Relaxed surfaces of BaGe2B6 (R3m)

Miller indices refer to the conventional cell with roughly a = 5.2 Å, c = 16.3 Å. A slab's termination, or an adsorbate's site, needn't be the most stable one. Unless it was free, the lattice is the bulk crystal's, which may come from another functional.

A (0001) slab (18 B, 3 Ba and 6 Ge atoms), relaxed in r2SCAN with the first 9 atoms held:
27
Lattice="5.1495 0 0 -2.5747 4.4596 0 0 0 31.193" pbc="T T F"
Ba 0 2.973 13.676
Ge 0 0 14.473
B 1.699 0.981 15.264
B 3.45 0.981 15.264
B 2.575 2.497 15.264
B 2.575 0.468 16.67
B 1.693 1.996 16.67
B 3.457 1.996 16.67
Ge 0 2.973 17.517
Ba 0 0 7.851
Ge 2.575 1.487 8.644
B -0.883 2.463 9.506
B 0.883 2.463 9.506
B 0 3.992 9.506
B 0 1.958 10.915
B -0.879 3.481 10.915
B 0.879 3.481 10.915
Ge 0 0 11.742
Ba 2.575 1.487 19.412
Ge 0 2.973 20.297
B 0 1.017 21.114
B -1.694 3.951 21.114
B 1.694 3.951 21.114
B 0.865 0.5 22.542
B 4.284 0.5 22.542
B 2.575 3.461 22.542
Ge 2.575 1.487 23.031

A (01-18) slab (36 B, 6 Ba and 12 Ge atoms), relaxed in r2SCAN with the first 23 atoms held:
54
Lattice="5.1495 0 0 0 13.2209 0 0 0 27.6937" pbc="T T F"
Ge 0 5.579 11.667
B 0 0.155 11.797
B 2.575 2.956 12
Ba 0 9.099 12.11
Ge 2.575 10.785 12.177
B 0.875 12.013 12.459
B 4.274 12.013 12.459
B 0.882 0.319 13.281
B 4.267 0.319 13.281
Ge 2.575 1.568 13.615
B 2.575 9.365 13.745
B 0 12.165 13.948
Ba 2.575 5.088 14.058
Ge 0 6.773 14.126
B 1.699 8.001 14.408
B 3.45 8.001 14.408
B 1.693 9.528 15.229
B 3.457 9.528 15.229
Ge 0 10.777 15.564
B 0 5.354 15.694
B 2.575 8.154 15.897
Ba 0 1.077 16.007
Ge 2.575 2.762 16.074
Ba 0 3.801 8.144
B 0 7.984 8.106
Ge 2.575 5.571 8.28
B 0.92 6.721 8.583
B 4.229 6.721 8.583
B 0.928 8.35 9.414
B 4.222 8.35 9.414
B 2.575 4.115 9.835
Ge 2.575 9.565 9.803
Ba 2.575 13.009 9.926
B 0 7 10.043
Ge 0 1.504 10.157
B 1.685 2.77 10.522
B 3.464 2.77 10.522
B 1.693 4.319 11.323
B 3.456 4.319 11.323
B 0.883 4.002 16.392
B 4.267 4.002 16.392
B 0.87 5.552 17.196
B 4.279 5.552 17.196
Ge 2.575 6.671 17.35
B 2.575 1.259 17.655
B 0 4.242 17.879
Ge 0 11.814 18.008
Ba 2.575 10.015 18.147
B 1.674 13.087 18.268
B 3.475 13.087 18.268
B 1.651 1.532 19.094
B 3.498 1.532 19.094
Ge 0 2.691 19.153
B 2.575 0.294 19.605

A (01-15) slab (24 B, 4 Ba and 8 Ge atoms), relaxed in r2SCAN with the first 16 atoms held:
36
Lattice="5.1495 0 0 2.5747 9.4133 0 0 0 26.3652" pbc="T T F"
Ge 5.149 5.029 11.545
B 3.45 6.289 11.567
B 6.849 6.289 11.567
Ba 2.575 3.366 11.828
B 3.457 7.953 12.054
B 6.842 7.953 12.054
Ge 5.149 9.244 12.123
B 2.575 6.747 12.992
B 5.149 3.965 13.373
Ge 2.575 1.508 14.282
B 0.875 2.768 14.304
B 4.274 2.768 14.304
Ba 2.575 9.259 14.564
B 4.267 4.432 14.791
B 6.032 4.432 14.791
Ge 2.575 5.723 14.86
B 2.574 1.452 8.142
Ge 2.574 8.546 8.821
B 1.659 0.309 8.865
B 3.49 0.309 8.866
Ba 5.149 6.717 8.863
B 1.644 2.074 9.345
B 3.505 2.074 9.345
Ge 5.149 3.349 9.47
B 2.574 0.886 10.239
B 2.575 7.467 10.625
B 5.15 3.238 15.705
B 2.575 0.324 16.099
Ge 2.576 7.222 17.009
B 4.257 8.498 16.969
B 6.043 8.497 16.969
B 1.625 0.893 17.44
B 3.526 0.893 17.439
Ge 5.15 2.117 17.453
Ba 5.15 5.498 17.559
B 5.15 9.228 18.171
